Relaxed point defects in Sr3PtTi2O9 (P-3c1)

Each is one defect in a periodic cell, named by the atoms that it adds and removes. Nearby atoms may have rearranged, and its site needn't be the most stable one. Unless it was free, the lattice is the bulk crystal's, which may come from another functional.

Na in place of one Sr atom (NaO54Pt6Sr17Ti12, charge +1), loosely relaxed in r2SCAN:
90
Lattice="8.3219 4.8046 0 0 9.6093 0 0 0 13.5373" pbc="T T T"
Pt 2.756 4.811 0.017
Pt 5.58 9.619 0.007
O 8.253 6.524 0.945
Sr 0.024 6.466 1.007
O 2.739 6.534 1.003
O 5.462 11.318 1.033
Sr 5.495 6.374 1.076
O 1.508 8.991 1.124
Sr 2.835 11.224 1.102
O 4.265 4.159 1.161
O 4.264 8.78 1.247
O 7.04 13.578 1.246
O 7.096 9.076 1.253
O 1.442 4.081 1.388
Ti 8.302 7.853 2.15
Ti 2.818 8.027 2.229
Ti 5.578 12.81 2.273
O 1.259 7.11 3.189
O 6.826 7.201 3.192
O 4.07 2.417 3.281
Sr 0.006 0.036 3.373
O 1.26 2.311 3.371
Sr 2.903 4.806 3.406
O 4.06 7.083 3.373
O 2.761 9.541 3.447
Sr 5.461 9.612 3.358
O 6.867 11.825 3.39
O 5.618 4.732 3.461
Ti 2.753 1.633 4.504
Ti 5.607 6.438 4.509
Ti 0.102 6.573 4.503
O 7.67 9.505 4.582
O 2.72 3.246 5.514
O 5.384 8.03 5.529
O 8.211 12.915 5.489
Sr 5.504 3.239 5.646
O 7.045 5.815 5.583
O 1.541 5.89 5.559
O 4.286 10.571 5.556
O 4.305 5.529 5.681
Sr 2.842 8.069 5.661
O 7.122 10.311 5.75
O 1.538 10.366 5.713
Na 0.199 2.944 5.783
Pt 2.769 4.823 6.737
Pt 0.009 0.032 6.76
Pt 5.559 9.577 6.754
O 1.261 4.09 7.831
O 6.806 4.076 7.8
O 4.038 8.921 7.818
Sr 2.776 1.61 7.883
O 4.055 3.819 7.9
Sr 0.05 6.399 7.934
Sr 5.559 6.395 7.862
O 1.294 8.632 7.91
O 5.697 11.179 7.948
O 0.127 1.547 8.014
O 2.898 6.388 7.967
O 6.805 8.62 7.975
Ti 0.004 3.217 8.957
Ti 5.553 3.209 9.016
Ti 2.781 8.012 9.034
O 5.464 4.858 10.042
O 1.492 2.559 10.138
Sr 2.793 4.804 10.126
Sr 8.321 4.812 10.129
O 4.249 7.365 10.144
Sr 5.546 9.62 10.136
O 2.701 9.658 10.064
O 8.242 9.66 10.079
O 7.031 12.161 10.121
O 1.48 7.15 10.194
O 7.031 7.147 10.226
O 4.256 11.968 10.215
Ti 2.759 1.609 11.243
Ti 5.569 6.405 11.24
Ti 8.319 11.201 11.239
O 1.291 0.84 12.243
Sr 0.008 3.221 12.297
O 4.06 5.619 12.271
O 6.855 10.482 12.289
Sr 5.509 3.199 12.394
O 6.805 5.403 12.357
O 1.268 5.454 12.383
Sr 2.786 8.005 12.375
O 4.072 10.23 12.377
O 2.822 3.097 12.513
O 0.115 7.933 12.452
O 5.676 7.905 12.5
Pt 0.006 9.597 13.491

Na in place of one Sr atom (NaO126Pt14Sr41Ti28, charge -1), loosely relaxed in r2SCAN:
210
Lattice="-2.774 4.8046 13.5373 2.774 14.4139 0 -11.0959 9.6093 0" pbc="T T T"
Pt 0 0.003 0.005
Pt -2.773 4.804 0.002
Pt -5.545 9.61 0.005
Pt 0 9.611 0.003
Pt -8.323 14.413 0.002
Pt -2.775 14.413 0.003
Pt -5.548 19.217 0.007
O -0.194 1.624 1.15
Sr -5.549 6.405 1.117
Sr 0 6.403 1.127
Sr -8.324 11.214 1.125
Sr -2.773 11.211 1.12
O -9.63 13.436 1.149
Sr -5.548 16.017 1.118
Sr 0.004 16.017 1.126
Sr -8.319 20.819 1.117
O -4.081 3.829 1.153
O -1.272 4.161 1.152
O -2.966 6.423 1.154
O -6.854 8.633 1.155
O -1.307 8.635 1.158
O -9.598 8.966 1.157
O -4.048 8.965 1.16
O -5.739 11.228 1.158
O -0.192 11.231 1.155
O -4.082 13.438 1.156
O 1.467 13.44 1.156
O -6.825 13.771 1.156
O -1.277 13.772 1.159
O -8.514 16.034 1.155
O -2.968 16.033 1.155
O -6.857 18.244 1.16
O -9.598 18.577 1.157
O -4.049 18.572 1.161
O -5.737 20.839 1.159
Ti -8.321 8.021 2.281
Ti -2.769 8.002 2.28
Ti -11.095 12.813 2.3
Ti -5.555 12.812 2.28
Ti 0.003 12.819 2.28
Ti -8.333 17.611 2.282
Ti -2.762 17.61 2.282
O -1.482 2.53 3.352
Sr -2.762 4.792 3.4
O -7.013 7.069 3.39
O -1.473 7.068 3.393
O -4.244 7.347 3.387
O -8.164 9.609 3.389
Sr -5.562 9.617 3.393
O -2.616 9.61 3.39
Sr -0.001 9.594 3.392
O -9.772 11.865 3.351
O -4.239 11.875 3.388
O 1.306 11.869 3.386
O -1.467 12.147 3.388
O -7.011 12.156 3.393
O -10.937 14.432 3.353
Sr -8.339 14.41 3.4
O -5.384 14.417 3.386
Sr -2.76 14.421 3.393
O 0.162 14.408 3.394
O -7.013 16.678 3.387
O -1.465 16.68 3.387
O -9.788 16.953 3.388
O -4.241 16.952 3.389
O -8.164 19.219 3.391
Sr -5.548 19.22 3.383
O -2.614 19.219 3.388
O -7.016 21.758 3.387
Sr -8.316 24.04 3.4
Ti -5.544 6.405 4.498
Ti -8.361 11.239 4.52
Ti -2.774 11.211 4.501
Ti -11.1 15.969 4.521
Ti -5.551 16.013 4.499
Ti 0.043 16.036 4.521
Ti -8.322 20.825 4.498
O -1.268 5.442 5.617
O -4.069 5.778 5.613
O -5.736 7.989 5.621
O -0.197 7.987 5.616
O -9.581 10.22 5.616
O -4.051 10.254 5.621
O -6.855 10.592 5.615
O -1.306 10.584 5.62
O -8.524 12.792 5.615
O -2.965 12.796 5.621
O -6.831 15.049 5.613
O -1.27 15.057 5.618
O -9.608 15.421 5.615
O -4.084 15.387 5.621
O -5.743 17.598 5.62
O -0.229 17.603 5.616
O -9.598 19.867 5.622
O -4.047 19.861 5.62
O -6.855 20.198 5.619
O -8.517 22.416 5.611
Sr -5.54 22.42 5.649
O -9.626 25.01 5.616
Sr -2.77 8.01 5.655
Na -11.103 12.817 5.659
Sr -5.548 12.808 5.653
Sr -0.004 12.816 5.653
Sr -8.324 17.626 5.651
Sr -2.78 17.612 5.651
Pt -2.762 4.798 6.768
Pt -5.551 9.612 6.77
Pt -8.335 14.407 6.768
Pt -2.771 14.416 6.771
Pt -11.095 19.215 6.77
Pt -5.548 19.219 6.771
Pt -8.321 24.038 6.768
Sr -5.547 6.406 7.885
O -2.576 6.424 7.917
O -4.243 8.633 7.927
O -7.051 8.969 7.922
O -1.498 8.967 7.924
Sr -8.345 11.219 7.867
O -5.354 11.228 7.925
Sr -2.774 11.21 7.886
O -7.018 13.432 7.916
O -1.469 13.437 7.926
O -4.272 13.772 7.926
Sr -11.091 15.992 7.868
O -8.125 16.028 7.921
Sr -5.549 16.015 7.884
O -2.577 16.035 7.924
Sr 0.018 16.031 7.867
O -9.79 18.237 7.924
O -4.242 18.243 7.925
O -7.046 18.575 7.923
O -1.496 18.58 7.92
O -10.902 20.837 7.926
Sr -8.322 20.821 7.884
O -5.356 20.838 7.924
O -7.021 23.046 7.92
O -9.823 23.385 7.916
O -1.483 3.846 7.964
O -10.911 11.205 7.964
O -9.797 13.774 7.963
Ti -2.773 8.005 9.041
Ti -11.096 12.812 8.994
Ti -5.551 12.812 9.039
Ti -8.325 17.613 9.04
Ti -2.769 17.617 9.04
Ti -11.094 22.425 9.04
Ti -5.55 22.426 9.04
Sr -2.765 4.802 10.157
O -4.082 7.067 10.153
O -8.481 9.607 10.155
Sr -5.55 9.611 10.154
O -2.931 9.61 10.154
O -6.856 11.878 10.154
O -1.307 11.876 10.155
O -9.632 12.144 10.163
O -4.083 12.149 10.155
O -11.248 14.415 10.16
Sr -8.331 14.409 10.157
O -5.71 14.416 10.153
Sr -2.771 14.416 10.155
O -0.155 14.414 10.153
O -9.625 16.681 10.156
O -4.082 16.679 10.153
O -12.405 16.952 10.153
O -6.855 16.954 10.154
O -1.31 16.956 10.157
Sr -11.096 19.215 10.154
O -8.48 19.22 10.151
Sr -5.547 19.219 10.154
O -2.933 19.219 10.153
O -6.856 21.484 10.153
O -9.626 21.761 10.152
O -4.081 21.758 10.152
Sr -8.322 24.033 10.158
O -9.633 26.294 10.162
Ti -8.33 11.215 11.261
Ti -2.774 11.211 11.268
Ti -11.096 16.006 11.26
Ti -5.548 16.016 11.268
Ti -8.323 20.821 11.269
Ti -2.774 20.82 11.268
Ti -11.086 25.63 11.262
O -5.358 7.992 12.383
Sr -2.773 8.009 12.44
O -7.046 10.255 12.382
O -1.495 10.255 12.382
O -4.242 10.584 12.384
Sr -11.095 12.812 12.411
O -8.128 12.795 12.389
Sr -5.549 12.812 12.429
O -2.583 12.795 12.385
O -9.817 15.061 12.387
O -4.271 15.057 12.383
O -12.563 15.389 12.387
O -7.013 15.391 12.389
O -1.466 15.388 12.384
O -10.905 17.599 12.383
Sr -8.323 17.617 12.428
O -5.355 17.6 12.385
Sr -2.774 17.615 12.428
O -7.044 19.86 12.382
O -1.499 19.862 12.385
O -9.788 20.193 12.384
O -4.242 20.193 12.383
Sr -11.097 22.424 12.429
O -8.13 22.401 12.389
Sr -5.548 22.423 12.428
O -9.82 24.666 12.388
O -7.013 24.996 12.391
O -10.908 27.207 12.391
